Relaxed point defects in Sr2ZrTiN4 (P4/nmm)

Each is one defect in a periodic cell, named by the atoms that it adds and removes. Nearby atoms may have rearranged, and its site needn't be the most stable one. Unless it was free, the lattice is the bulk crystal's, which may come from another functional.

One Ti vacancy (N64Sr32Ti15Zr16, charge -4), loosely relaxed in r2SCAN:
127
Lattice="7.9133 7.9133 0 -7.9133 7.9133 0 0 0 16.0807" pbc="T T T"
N 0.991 6.936 0.025
N -0.975 8.902 0.022
N 2.956 8.903 0.022
N 0.99 10.869 0.027
N 0.99 3.132 0.236
N -4.776 8.902 0.24
N 6.757 8.903 0.24
N 0.991 14.673 0.234
Ti -0.997 6.916 0.646
Ti 2.977 6.916 0.647
Ti -0.996 10.889 0.647
Ti 2.977 10.89 0.645
Ti -0.983 2.964 0.662
Ti 2.964 2.965 0.661
Ti -4.948 6.929 0.661
Ti -0.983 14.842 0.66
Sr 0.99 0.991 2.086
N -1.034 3.018 2.501
N 3.016 3.016 2.5
Sr -2.968 4.945 2.548
Sr 0.992 4.911 2.535
Sr 4.946 4.946 2.548
N -4.897 6.878 2.5
N -0.989 6.924 2.484
N 2.97 6.926 2.485
Sr -3.004 8.905 2.536
Sr 0.988 8.901 2.546
Sr 4.987 8.904 2.536
N -0.987 10.881 2.485
N 2.968 10.88 2.484
Sr 0.991 12.898 2.535
N -1.034 14.79 2.5
Sr -0.953 2.931 4.959
Sr 2.934 2.937 4.958
Sr -0.997 6.92 4.971
Sr 2.979 6.914 4.972
Sr -4.984 6.959 4.958
Sr 6.963 6.965 4.957
Sr -1.001 10.889 4.972
Sr 2.981 10.896 4.971
N 0.993 0.993 5.217
N -2.964 4.949 5.166
N 0.988 4.945 5.183
N 4.949 4.949 5.166
N -2.974 8.903 5.184
N 0.993 8.906 5.191
N 4.949 8.904 5.183
N 0.988 12.863 5.182
Zr 0.991 0.991 7.224
Zr -2.966 4.947 7.18
Zr 0.991 4.949 7.202
Zr 4.947 4.947 7.18
Zr -2.967 8.904 7.202
Zr 0.991 8.904 7.214
Zr 4.948 8.904 7.202
Zr 0.99 12.858 7.201
N 0.991 2.979 8.048
N -0.99 4.958 8
N 2.972 4.959 8.001
N -2.956 6.922 8.01
N 4.937 6.922 8.01
N -4.936 8.904 8.042
N -0.986 8.903 8.042
N 2.967 8.903 8.042
N 6.917 8.904 8.042
N -2.955 10.885 8.011
N 4.937 10.885 8.01
N -0.991 12.848 8
N 2.971 12.848 8
N 0.991 14.828 8.046
N 0.991 6.928 8.055
N 0.991 10.879 8.054
Zr -1.007 2.988 8.851
Zr 2.988 2.988 8.851
Zr -4.926 6.905 8.851
Zr -0.992 6.922 8.874
Zr 2.973 6.922 8.875
Zr -0.991 10.884 8.875
Zr 2.973 10.884 8.875
Zr -1.006 14.818 8.85
N -1.042 3.018 10.849
N -4.898 6.871 10.849
N -4.89 10.934 10.849
N -1.034 14.786 10.849
Sr 0.992 0.993 10.865
N -0.981 6.93 10.896
N 2.962 6.926 10.896
N -0.988 10.875 10.896
N 2.969 10.877 10.896
Sr -2.966 4.95 11.148
Sr 0.988 4.9 11.137
Sr 4.949 4.95 11.149
Sr -3.011 8.897 11.137
Sr 0.992 8.906 11.123
Sr 4.987 8.897 11.137
Sr 0.989 12.893 11.137
N -6.925 8.9 13.148
Sr -1.031 6.884 13.541
Sr 3.012 6.886 13.541
Sr -1.027 10.922 13.541
Sr 3.007 10.92 13.54
Sr -0.786 2.769 13.567
Sr 2.766 2.766 13.567
N -2.966 4.944 13.603
N 0.992 4.912 13.63
N 4.948 4.946 13.603
Sr -5.145 7.127 13.568
Sr 7.123 7.124 13.568
N -3.004 8.904 13.629
N 0.99 8.901 13.617
N 4.986 8.905 13.63
N 0.99 12.896 13.63
Ti -2.966 4.946 15.421
Ti 4.948 4.946 15.421
Ti 0.99 8.903 15.446
Ti 0.99 4.946 15.483
Ti -2.966 8.903 15.482
Ti 4.947 8.903 15.483
Ti 0.99 12.86 15.482
N -1.005 4.973 16.072
N 2.987 4.974 16.074
N -2.938 6.906 16.074
N 4.918 6.907 16.072
N -2.937 10.898 16.07
N 4.919 10.899 16.072
N -1.006 12.832 16.074
N 2.986 12.832 16.072

One Ti vacancy (N64Sr32Ti15Zr16, charge -3, atomic moments summing to 0.7 μB), loosely relaxed in r2SCAN:
127
Lattice="7.9133 7.9133 0 -7.9133 7.9133 0 0 0 16.0807" pbc="T T T"
N 0.99 6.933 0.019
N -0.979 8.903 0.014
N 2.96 8.903 0.015
N 0.99 10.873 0.019
N 0.99 3.129 0.224
N -4.78 8.903 0.227
N 6.761 8.903 0.227
N 0.99 14.677 0.223
Ti -0.997 6.916 0.638
Ti 2.978 6.916 0.638
Ti -0.997 10.89 0.637
Ti 2.978 10.89 0.638
Ti -0.982 2.963 0.655
Ti 2.963 2.963 0.655
Ti -4.951 6.93 0.654
Ti 6.932 6.93 0.655
Sr 0.99 0.99 2.089
N -1.035 3.02 2.491
N 3.016 3.017 2.492
Sr 0.992 4.912 2.535
N -4.896 6.877 2.491
N -0.994 6.919 2.473
N 2.975 6.922 2.473
Sr -3.004 8.905 2.534
Sr 0.988 8.901 2.542
Sr 4.988 8.905 2.535
N -0.992 10.887 2.473
N 2.972 10.884 2.473
Sr 0.992 12.898 2.535
N -1.036 14.789 2.492
Sr -2.969 4.945 2.555
Sr 4.946 4.946 2.555
Sr -0.955 2.93 4.956
Sr 2.935 2.938 4.957
Sr -0.994 6.922 4.971
Sr 2.975 6.914 4.971
Sr -4.985 6.959 4.955
Sr 6.966 6.967 4.956
Sr -1 10.888 4.971
Sr 2.982 10.896 4.971
N 0.993 0.995 5.227
N 0.986 4.937 5.19
N -2.963 4.951 5.18
N 4.949 4.95 5.179
N -2.98 8.902 5.19
N 0.993 8.908 5.179
N 4.953 8.902 5.19
N 0.987 12.867 5.189
Zr 0.99 0.991 7.232
Zr -2.966 4.947 7.195
Zr 0.991 4.945 7.209
Zr 4.947 4.947 7.195
Zr -2.97 8.904 7.209
Zr 0.99 8.903 7.202
Zr 4.951 8.904 7.209
Zr 0.99 12.863 7.208
N -2.972 2.97 8.035
N -0.989 4.953 8.025
N 2.97 4.953 8.025
N -2.96 6.924 8.035
N 0.991 6.927 8.043
N 4.942 6.923 8.034
N -0.987 8.903 8.031
N 2.968 8.903 8.031
N -2.96 10.883 8.035
N 0.99 10.88 8.042
N -0.99 12.853 8.024
N 2.97 12.853 8.025
N 0.99 2.974 8.072
N -4.94 8.903 8.065
N 6.922 8.903 8.065
N 0.991 14.833 8.071
Zr -1 2.981 8.872
Zr 2.981 2.981 8.872
Zr -4.932 6.912 8.872
Zr -0.988 6.926 8.873
Zr 2.969 6.926 8.873
Zr -0.987 10.88 8.873
Zr 2.968 10.88 8.873
Zr -1 14.825 8.871
N -1.008 2.989 10.885
N -4.921 6.902 10.885
N -0.984 6.927 10.896
N 2.966 6.928 10.896
N 6.902 6.901 10.884
N -4.924 10.9 10.885
N -0.981 10.877 10.896
N 2.962 10.876 10.896
Sr -6.923 8.9 10.955
Sr -2.967 4.943 11.117
Sr 0.992 4.927 11.125
Sr -2.982 8.903 11.122
Sr 0.989 8.9 11.119
Sr 4.964 8.904 11.122
Sr -2.967 12.856 11.118
Sr 0.99 12.88 11.125
N 0.99 0.989 13.239
Sr -1.014 6.9 13.539
Sr 2.995 6.9 13.539
Sr -1.015 10.905 13.539
Sr 2.997 10.905 13.539
Sr -0.9 2.881 13.562
Sr 2.88 2.882 13.562
N -2.967 4.947 13.584
N 0.99 4.904 13.615
N 4.948 4.947 13.584
Sr -5.035 7.01 13.562
N -3.014 8.902 13.614
N 0.99 8.904 13.616
N 4.995 8.902 13.614
N 0.99 12.9 13.615
Sr -0.898 14.924 13.561
Ti -2.967 4.946 15.415
Ti 4.947 4.947 15.415
Ti 0.99 8.903 15.446
Ti 0.99 4.943 15.471
Ti -2.971 8.903 15.47
Ti 4.951 8.903 15.47
Ti 0.99 12.863 15.47
N -1.006 4.97 16.046
N 2.987 4.97 16.046
N -2.942 6.906 16.045
N 4.923 6.907 16.044
N -2.941 10.899 16.044
N 4.922 10.9 16.044
N -1.006 12.836 16.047
N 2.987 12.836 16.046

One interstitial N atom (N65Sr32Ti16Zr16, charge +1), loosely relaxed in r2SCAN:
129
Lattice="7.9133 7.9133 0 -7.9133 7.9133 0 0 0 16.0807" pbc="T T T"
N -0.989 0.992 0
N -2.965 2.969 0.017
N -4.944 4.947 0.012
N -0.991 4.944 0.012
N -6.92 6.922 -0.001
N -2.969 6.922 0.016
N 0.989 6.926 0.007
N -4.945 8.899 0
N -0.988 8.902 0.004
N 2.966 8.903 0.004
N 0.989 10.879 0.008
Ti -0.986 2.964 0.647
Ti 2.972 2.971 0.629
Ti -4.949 6.927 0.647
Ti -0.988 6.924 0.648
Ti 2.966 6.925 0.642
Ti 6.92 6.92 0.628
Ti -0.988 10.879 0.642
Ti 2.967 10.88 0.649
N 6.892 6.894 2.444
N -4.914 10.911 2.445
N -0.982 2.957 2.481
Sr -2.966 4.945 2.518
Sr 4.947 4.945 2.497
N -4.95 6.931 2.481
N -0.991 6.922 2.474
N 2.972 6.916 2.471
Sr 0.989 8.901 2.546
N -0.993 10.888 2.472
N 2.968 10.883 2.476
Sr 0.99 4.934 2.562
Sr -6.923 8.9 2.564
Sr -2.978 8.908 2.563
Sr 4.956 8.897 2.563
Sr 0.986 12.873 2.563
Sr -1.101 3.097 4.976
Sr 3.155 3.154 4.957
Sr -4.837 6.797 4.977
Sr -0.967 6.937 4.994
Sr 2.939 6.951 4.995
Sr -0.967 10.858 4.996
Sr 2.954 10.868 4.996
Sr -1.175 14.648 4.954
N 1.359 1.515 5.142
N -7.292 8.371 5.145
N -2.967 4.949 5.177
N 0.982 4.932 5.189
N 4.944 4.947 5.198
N -3.017 8.887 5.182
N 0.989 8.907 5.164
N 4.997 8.913 5.184
N 0.999 12.869 5.191
Zr -2.966 4.945 7.221
Zr 0.991 4.927 7.222
Zr 4.945 4.945 7.233
Zr -2.988 8.902 7.213
Zr 0.989 8.903 7.19
Zr 4.967 8.902 7.214
Zr 0.988 12.878 7.224
Zr -6.922 8.901 7.306
N -2.964 2.967 8.038
N -4.944 4.947 8.03
N -0.99 4.943 8.031
N 2.967 4.943 8.041
N -2.969 6.923 8.037
N 0.989 6.918 8.014
N 4.95 6.927 8.043
N -0.996 8.9 7.99
N 2.974 8.903 7.99
N -2.972 10.876 8.043
N 0.989 10.886 8.016
N -0.99 12.861 8.04
N -0.971 0.994 8.091
N 0.985 2.96 8.134
N -6.919 6.931 8.138
N -4.962 8.895 8.093
Zr -1 2.979 8.907
Zr -4.933 6.911 8.907
Zr -0.986 6.928 8.859
Zr 2.964 6.931 8.858
Zr 6.916 6.916 8.902
Zr -4.937 10.887 8.902
Zr -0.986 10.872 8.859
Zr 2.966 10.875 8.857
N -1.004 2.973 10.922
N -4.924 6.908 10.922
N -0.988 6.928 10.88
N 2.96 6.929 10.879
N 6.907 6.919 10.918
N -4.928 10.892 10.918
N -0.977 10.868 10.879
N 2.957 10.873 10.879
Sr -2.967 4.938 11.1
Sr 0.986 4.95 11.087
Sr -6.918 8.901 11.091
Sr -2.959 8.905 11.091
Sr 0.989 8.896 11.089
Sr 4.931 8.902 11.094
Sr -2.962 12.859 11.093
Sr 0.988 12.856 11.087
Sr -0.988 2.97 13.512
Sr 2.966 2.967 13.505
Sr -4.948 6.923 13.512
Sr -0.985 6.928 13.502
Sr 2.967 6.927 13.5
Sr -0.99 10.88 13.5
Sr 2.968 10.878 13.501
Sr -0.99 14.833 13.506
N 0.987 0.988 13.611
N -2.967 4.948 13.617
N 4.944 4.945 13.602
N 0.984 4.956 13.61
N -2.961 8.895 13.611
N 0.989 8.905 13.611
N 4.941 8.909 13.613
N 0.996 12.849 13.611
Ti 0.989 0.989 15.432
Ti -2.967 4.946 15.437
Ti 0.988 4.949 15.432
Ti 4.946 4.946 15.42
Ti -2.964 8.901 15.433
Ti 0.989 8.903 15.433
Ti 4.943 8.904 15.434
Ti 0.99 12.856 15.433
N 0.986 2.969 16.079
N 2.968 4.949 16.066
N 4.943 6.923 16.069
N -2.964 10.881 16.069
N -0.99 12.855 16.066

One interstitial N atom (N65Sr32Ti16Zr16, charge -1), loosely relaxed in r2SCAN:
129
Lattice="7.9133 7.9133 0 -7.9133 7.9133 0 0 0 16.0807" pbc="T T T"
N 0.979 6.932 -0.002
N 4.935 6.931 0.008
N -2.976 10.888 0.002
N -0.999 12.866 -0.001
Ti -1.008 2.98 0.623
Ti 2.956 2.973 0.646
Ti -4.947 6.922 0.625
Ti -0.999 6.932 0.637
Ti 6.917 6.932 0.649
Ti 2.956 10.885 0.638
Ti 2.958 6.931 0.652
Ti -1.001 10.889 0.65
N -1.056 3.029 2.428
N -4.897 6.874 2.43
N 2.956 2.965 2.469
Sr -2.974 4.953 2.542
N -0.997 6.924 2.46
N 2.951 6.94 2.472
N 6.916 6.933 2.474
N -1 10.891 2.47
N 2.963 10.892 2.461
Sr 0.98 4.929 2.612
Sr 4.926 4.952 2.621
Sr -2.988 8.906 2.611
Sr 0.973 8.919 2.592
Sr 4.951 8.913 2.607
Sr 0.985 12.883 2.61
Sr 0.979 0.992 2.659
Sr 2.834 2.872 4.999
Sr -1.148 3.111 4.982
Sr -4.806 6.791 4.986
Sr 2.965 6.913 5.015
Sr -0.979 6.963 5.009
Sr 7.042 7.043 5.008
Sr 2.918 10.845 5.009
Sr -1.008 10.899 5.009
N 0.473 1.498 5.107
N -6.416 8.412 5.101
N -2.983 4.946 5.217
N 0.97 5.049 5.206
N 4.945 4.963 5.191
N -2.879 8.905 5.206
N 0.975 8.902 5.208
N 4.84 8.915 5.204
N 0.99 12.771 5.203
Zr 0.982 0.995 7.171
Zr -2.978 4.952 7.24
Zr 0.978 4.96 7.22
Zr 4.937 4.957 7.208
Zr -2.974 8.911 7.219
Zr 0.975 8.913 7.231
Zr 4.929 8.908 7.219
Zr 0.98 12.864 7.216
N 2.957 4.957 8.042
N -2.975 10.892 8.048
N -0.998 12.867 8.041
N 0.99 2.965 8.062
N -0.999 4.95 8.058
N -6.94 6.941 8.064
N -2.979 6.932 8.059
N 0.976 6.934 8.074
N 4.935 6.932 8.065
N -4.963 8.919 8.06
N -1.003 8.911 8.071
N 2.953 8.909 8.059
N 6.925 8.9 8.053
N 0.978 10.891 8.074
N 4.937 10.882 8.071
N 2.956 12.865 8.058
Zr -0.988 2.964 8.873
Zr 2.96 2.976 8.878
Zr -4.964 6.94 8.87
Zr -1.001 6.931 8.885
Zr 2.96 6.928 8.882
Zr 6.917 6.93 8.882
Zr -1.004 10.895 8.882
Zr 2.955 10.886 8.887
N -0.996 2.962 10.903
N 2.967 2.982 10.908
N -4.958 6.926 10.901
N -0.993 6.934 10.911
N 2.958 6.92 10.91
N 6.92 6.933 10.912
N -1.008 10.888 10.909
N 2.963 10.889 10.912
Sr 0.988 0.998 11.076
Sr 0.978 4.942 11.08
Sr -2.969 4.955 11.07
Sr 4.944 4.954 11.084
Sr -2.984 8.905 11.075
Sr 0.985 8.915 11.079
Sr 4.935 8.901 11.077
Sr 0.973 12.861 11.077
Sr -0.993 2.971 13.499
Sr 2.955 2.971 13.511
Sr -4.952 6.936 13.498
Sr -1.003 6.925 13.505
Sr 2.956 6.934 13.509
Sr 6.915 6.93 13.513
Sr -0.999 10.896 13.507
Sr 2.955 10.885 13.504
N 0.981 0.993 13.611
N -2.978 4.947 13.588
N 0.988 4.954 13.606
N 4.932 4.955 13.615
N -2.973 8.921 13.603
N 0.973 8.909 13.608
N 4.934 8.9 13.604
N 0.974 12.868 13.605
Ti 0.981 0.996 15.439
Ti -2.977 4.952 15.411
Ti 0.981 4.953 15.432
Ti 4.936 4.954 15.442
Ti -2.977 8.912 15.429
Ti 0.978 8.91 15.434
Ti 4.936 8.906 15.431
Ti 0.978 12.866 15.431
N -1 4.957 16.047
N -2.971 6.93 16.044
N 4.929 10.887 16.046
N 2.959 12.859 16.045
N 0.982 2.977 16.071
N 2.957 4.953 16.079
N -4.951 8.911 16.066
N -0.998 8.91 16.074
N 2.955 8.908 16.074
N 6.911 8.904 16.062
N 0.979 10.887 16.077
N 0.977 14.841 16.073

One interstitial N atom (N65Sr32Ti16Zr16, charge -3), loosely relaxed in r2SCAN:
129
Lattice="7.9133 7.9133 0 -7.9133 7.9133 0 0 0 16.0807" pbc="T T T"
N -1.005 4.947 0.004
N 0.977 6.926 0.012
N 4.947 6.927 0.017
N 2.967 12.855 0.044
Ti -1.003 2.969 0.627
Ti 2.966 2.981 0.604
Ti -1.004 6.925 0.639
Ti 2.96 6.918 0.637
Ti -0.982 10.888 0.636
Ti 2.962 10.869 0.649
Ti -0.981 14.842 0.629
Ti -4.946 6.944 0.653
N -1.011 2.974 2.446
N 2.964 2.986 2.411
N 6.919 6.919 2.447
N -0.995 6.913 2.457
N 2.961 6.908 2.465
N -4.943 6.959 2.479
N -0.972 10.899 2.456
N 2.96 10.854 2.473
Sr 0.969 1.016 2.589
Sr 0.957 4.949 2.59
Sr -3 4.961 2.595
Sr -2.948 8.932 2.601
Sr 0.976 8.888 2.595
Sr 4.938 8.89 2.591
Sr -2.945 12.869 2.583
Sr 1.016 12.884 2.599
Sr -1.051 2.953 4.992
Sr 2.977 3.132 4.964
Sr -1.023 6.942 5.027
Sr 2.948 6.915 5.042
Sr -0.954 10.881 5.012
Sr 2.962 10.868 5.038
Sr -0.974 14.847 5.005
N 0.663 0.992 5.079
N -3.033 4.956 5.14
Sr -4.937 7.057 5.081
N -2.667 8.918 5.109
N 1.058 12.892 5.147
N 0.918 4.932 5.182
N 1.009 8.866 5.176
N 4.896 8.852 5.175
N -2.915 12.877 5.176
N -4.96 9.578 6.809
Zr 1.054 1.088 7.098
Zr -3.057 9.002 7.144
Zr 0.941 4.932 7.225
Zr -3.027 4.954 7.176
Zr 0.948 8.872 7.211
Zr 4.958 8.868 7.211
Zr -2.925 12.881 7.22
Zr 1.053 12.899 7.181
N 2.965 5.002 7.811
N -6.803 7.014 7.936
N -3.055 6.975 7.868
N 1.01 10.869 7.925
N -0.989 1.014 8.042
N -1.079 4.955 8.033
N 2.948 8.844 7.967
N 4.908 10.846 7.958
N -0.895 12.913 8.02
N 0.924 6.901 8.106
N -1.004 8.932 8.102
N 2.971 12.814 8.067
N 0.937 3.037 8.221
N 4.99 6.919 8.16
N -2.897 10.989 8.162
Zr -1.088 6.943 8.837
Zr 2.953 6.898 8.83
Zr 2.956 10.839 8.819
Zr -0.893 14.88 8.847
Zr -1.036 2.964 8.881
Zr -4.933 10.864 8.878
Zr -0.945 10.906 8.868
Zr -4.922 6.937 9.036
N -4.791 8.888 9.399
N -1.04 2.944 10.916
N -1.084 6.934 10.868
N 2.951 6.962 10.864
N 2.953 10.756 10.856
N -0.946 10.886 10.906
N -0.902 14.873 10.876
N 2.963 3.37 10.959
Sr 0.974 4.959 11.012
Sr 4.951 4.98 11.015
N -4.958 6.48 11.04
Sr 0.963 8.862 11.031
Sr 4.96 8.867 11.028
Sr -6.819 8.978 10.996
Sr -2.968 8.987 11.029
Sr -3 4.869 11.091
Sr 1.005 12.802 11.091
Sr -1.032 6.931 13.445
Sr 2.957 6.906 13.449
Sr -0.941 14.856 13.439
Sr -0.982 2.952 13.467
Sr 2.968 3.041 13.454
Sr -4.942 6.895 13.48
Sr -0.992 10.883 13.475
Sr 2.962 10.853 13.458
N -2.965 4.916 13.63
N 0.938 4.98 13.6
N -6.9 8.92 13.598
N -2.982 8.922 13.613
N 0.983 8.89 13.601
N 4.935 8.885 13.597
N 0.982 12.83 13.633
N -2.927 12.896 13.599
Ti 1.002 1 15.417
Ti -2.975 4.936 15.444
Ti 0.969 4.959 15.418
Ti 4.958 4.963 15.417
Ti -2.978 8.915 15.427
Ti 0.979 8.893 15.425
Ti 4.944 8.891 15.422
Ti 0.992 12.854 15.446
N -0.99 0.99 16.046
N 2.963 4.964 16.012
N 0.977 2.981 16.058
N -6.915 6.931 16.067
N -2.977 6.928 16.068
N -4.947 8.914 16.078
N -0.993 8.906 16.075
N 2.961 8.891 16.064
N -2.959 10.9 16.066
N 0.993 10.87 16.075
N 4.934 10.867 16.074
N -0.98 12.865 16.078

One interstitial N atom (N65Sr32Ti16Zr16, charge -2, atomic moments summing to 0.7 μB), relaxed in r2SCAN:
129
Lattice="7.9133 7.9133 0 -7.9133 7.9133 0 0 0 16.0807" pbc="T T T"
N -4.948 4.95 0.042
N 0.981 6.927 0.005
N 4.945 6.93 0.01
Ti -1.004 2.971 0.626
Ti 2.967 2.979 0.627
Ti -1 6.928 0.631
Ti 2.961 6.921 0.638
Ti 6.929 6.932 0.626
Ti -0.981 10.889 0.632
Ti 2.962 10.875 0.647
Ti -4.946 6.949 0.653
N -1.015 2.974 2.444
N 2.967 2.977 2.443
N -0.992 6.919 2.45
N 6.92 6.925 2.444
N 2.96 6.914 2.465
N -4.945 6.972 2.48
N -0.969 10.897 2.451
N 2.961 10.858 2.471
Sr 0.964 1.015 2.582
Sr 0.968 4.943 2.578
Sr -3.002 4.969 2.582
Sr -2.943 8.93 2.589
Sr 0.982 8.892 2.587
Sr 4.935 8.891 2.585
Sr -2.955 12.864 2.574
Sr 1.018 12.889 2.586
Sr -1.046 2.963 4.976
Sr 2.98 3.068 5.02
Sr -1.005 6.935 4.994
Sr 2.955 6.911 5.03
Sr 6.925 6.94 4.98
Sr -0.948 10.887 4.989
Sr 2.958 10.874 5.027
N 0.701 1.004 5.111
N -3.012 4.953 5.137
Sr -4.938 7.041 5.082
N -2.687 8.924 5.128
N 1.031 12.893 5.142
N 0.933 4.926 5.166
N 1.003 8.866 5.185
N 4.907 8.865 5.186
N -2.919 12.866 5.161
N -4.95 9.39 6.897
Zr 0.986 1.059 7.13
Zr 0.939 4.938 7.203
Zr -3.008 4.95 7.167
Zr 0.958 8.875 7.218
Zr 4.951 8.873 7.22
Zr -2.975 8.971 7.159
Zr -2.923 12.879 7.2
Zr 1.028 12.89 7.17
N 2.965 4.994 7.798
N -3.026 6.962 7.904
N 1.004 10.875 7.932
N -1.064 4.954 8.025
N -6.843 6.994 7.956
N 2.949 8.853 7.996
N 4.911 10.857 7.97
N 2.967 12.822 8.023
N -0.914 12.905 8.021
N -1.008 1.008 8.093
N 0.936 6.898 8.094
N 4.978 6.914 8.137
N -2.901 10.972 8.13
N 0.939 3.029 8.179
N -0.98 8.923 8.151
Zr 2.954 6.895 8.833
Zr 2.955 10.854 8.82
Zr -1.034 2.978 8.885
Zr 2.977 3.006 8.871
Zr -1.06 6.927 8.861
Zr -0.948 10.914 8.878
Zr -0.924 14.862 8.868
Zr -4.934 6.896 8.974
N -4.833 8.91 9.266
N -1.032 2.96 10.918
N 2.966 3.3 10.934
N -1.064 6.929 10.889
N 2.953 6.938 10.865
N 2.952 10.812 10.857
N -0.952 10.896 10.914
N -0.923 14.864 10.894
Sr 1.049 1.056 10.988
Sr 0.971 4.962 11.048
Sr 4.957 4.976 11.05
N -4.951 6.598 10.983
Sr 0.978 8.875 11.035
Sr 4.945 8.879 11.034
Sr -2.962 8.978 11.007
Sr -2.989 4.896 11.103
Sr 1.002 12.826 11.101
Sr -0.985 2.96 13.482
Sr 2.971 3.024 13.467
Sr -4.943 6.915 13.487
Sr -1.026 6.931 13.468
Sr 2.961 6.917 13.465
Sr -0.993 10.887 13.488
Sr 2.961 10.856 13.473
Sr -0.952 14.859 13.464
N -2.977 4.927 13.625
N 0.957 4.971 13.605
N 4.972 4.977 13.605
N -6.9 8.922 13.592
N -2.984 8.922 13.601
N 0.985 8.893 13.596
N 4.934 8.892 13.594
N 0.993 12.845 13.625
Ti 0.999 1.004 15.414
Ti -2.978 4.943 15.441
Ti 0.975 4.956 15.424
Ti 4.954 4.961 15.424
Ti -2.977 8.917 15.421
Ti 0.983 8.897 15.422
Ti 4.942 8.897 15.419
Ti 0.994 12.861 15.441
N -0.99 0.994 16.042
N 2.964 4.958 16.036
N 0.981 2.979 16.072
N -1.004 4.949 16.075
N -6.916 6.937 16.067
N -2.978 6.934 16.065
N -4.946 8.918 16.073
N -0.992 8.909 16.064
N 2.962 8.895 16.067
N -2.962 10.897 16.072
N 0.994 10.876 16.066
N 4.932 10.873 16.069
N -0.98 12.867 16.073

One interstitial Sr atom (N64Sr33Ti16Zr16, charge +2), relaxed in r2SCAN:
129
Lattice="7.9133 7.9133 0 -7.9133 7.9133 0 0 0 16.0807" pbc="T T T"
N -4.951 8.907 0.023
N 2.966 8.859 0.021
N 2.965 12.839 0.036
N 0.979 2.958 0.074
N -1.005 4.927 0.057
N 2.963 4.927 0.129
N 0.981 6.896 0.077
N 4.948 6.894 0.075
N -2.967 10.87 0.083
N -0.981 12.838 0.054
Ti -1.036 2.911 0.632
Ti -1.036 6.941 0.632
Ti -0.949 10.824 0.632
Ti -0.948 14.852 0.632
Ti -4.949 6.917 0.65
Ti 2.964 6.905 0.726
Ti 2.966 10.849 0.651
Ti -4.95 10.863 0.726
Sr 0.51 4.923 2.404
Sr -2.494 12.836 2.402
N -1.065 2.927 2.467
N -4.952 6.894 2.481
N -1.062 6.924 2.466
N -0.92 10.839 2.467
N 2.969 10.867 2.482
N -0.919 14.832 2.466
Sr -3.046 4.928 2.576
N 2.964 7.022 2.572
Sr -6.929 8.863 2.601
Sr -2.974 8.861 2.602
Sr 0.988 8.904 2.602
Sr 4.945 8.899 2.602
N -4.952 10.746 2.572
Sr 1.064 12.833 2.576
Sr 2.964 4.927 3.821
Sr -0.99 2.952 5.023
Sr -4.944 6.793 5.044
Sr -1 6.905 5.019
Sr -0.984 10.864 5.022
Sr 2.963 10.97 5.045
Sr -0.994 14.814 5.019
N 0.943 4.932 5.134
N -2.927 12.836 5.134
N -2.951 4.924 5.226
N -6.955 8.763 5.247
N -2.949 8.775 5.247
N 4.97 8.996 5.25
N 0.97 12.842 5.226
Sr 2.968 7.431 5.259
N 0.964 8.994 5.251
Sr -4.959 10.335 5.262
Zr 1.015 4.929 7.179
Zr 4.911 4.924 7.179
Zr -2.929 4.926 7.261
Zr -6.975 8.802 7.281
Zr -2.928 8.805 7.28
Zr 0.943 8.962 7.284
Zr 4.989 8.958 7.283
Zr 0.948 12.838 7.26
N 1.012 2.92 7.943
N -0.924 4.926 8.034
N 1.014 6.935 7.952
N 4.915 6.928 7.954
N -4.952 8.825 7.977
N 2.967 8.937 7.979
N -3.001 10.833 7.955
N -1.059 12.836 8.024
N 2.967 12.837 7.972
N 2.962 4.925 8.075
N -2.93 2.989 8.181
N -2.932 6.863 8.184
N -0.993 8.884 8.17
N 6.921 8.879 8.181
N 0.949 10.904 8.191
N 0.947 14.771 8.186
Zr 2.964 6.929 8.849
Zr -4.951 10.833 8.848
Zr -0.934 2.972 8.918
Zr -4.949 6.871 8.906
Zr -0.933 6.88 8.916
Zr 6.861 6.874 8.919
Zr -1.052 10.886 8.918
Zr 2.967 10.891 8.907
N -0.93 2.977 10.934
N -4.95 6.891 10.922
N -0.926 6.878 10.933
N 2.962 6.933 10.867
N 6.857 6.869 10.935
N -4.952 10.828 10.866
N -1.06 10.89 10.935
N 2.971 10.876 10.923
Sr -2.949 4.93 11.097
Sr 1.015 4.924 11.123
Sr 4.909 4.926 11.124
Sr -6.934 8.864 11.094
Sr -2.967 8.861 11.096
Sr 0.985 8.906 11.094
Sr 4.946 8.898 11.093
Sr 0.967 12.835 11.096
Sr -0.988 2.948 13.51
Sr -4.947 6.905 13.513
Sr -0.988 6.912 13.51
Sr 2.966 6.926 13.503
Sr -4.952 10.845 13.503
Sr -0.995 10.861 13.51
Sr 2.966 10.866 13.512
Sr -1 14.82 13.51
N 0.996 0.997 13.626
N -2.962 4.931 13.629
N -2.984 8.914 13.626
N 1 8.86 13.626
N 4.931 8.859 13.625
N 0.98 12.842 13.628
N 1.019 4.931 13.663
N 4.907 4.926 13.664
Ti -2.975 4.928 15.444
Ti -6.913 8.903 15.445
Ti -2.987 8.904 15.445
Ti 1.002 8.864 15.445
Ti 4.928 8.863 15.444
Ti 0.992 12.839 15.444
Ti 0.995 4.928 15.474
Ti -2.981 12.839 15.475
N -6.913 6.919 16.064
N -2.986 6.922 16.065
N -0.992 8.884 16.063
N 6.92 8.882 16.069
N 1.003 10.846 16.065
N 4.928 10.847 16.062
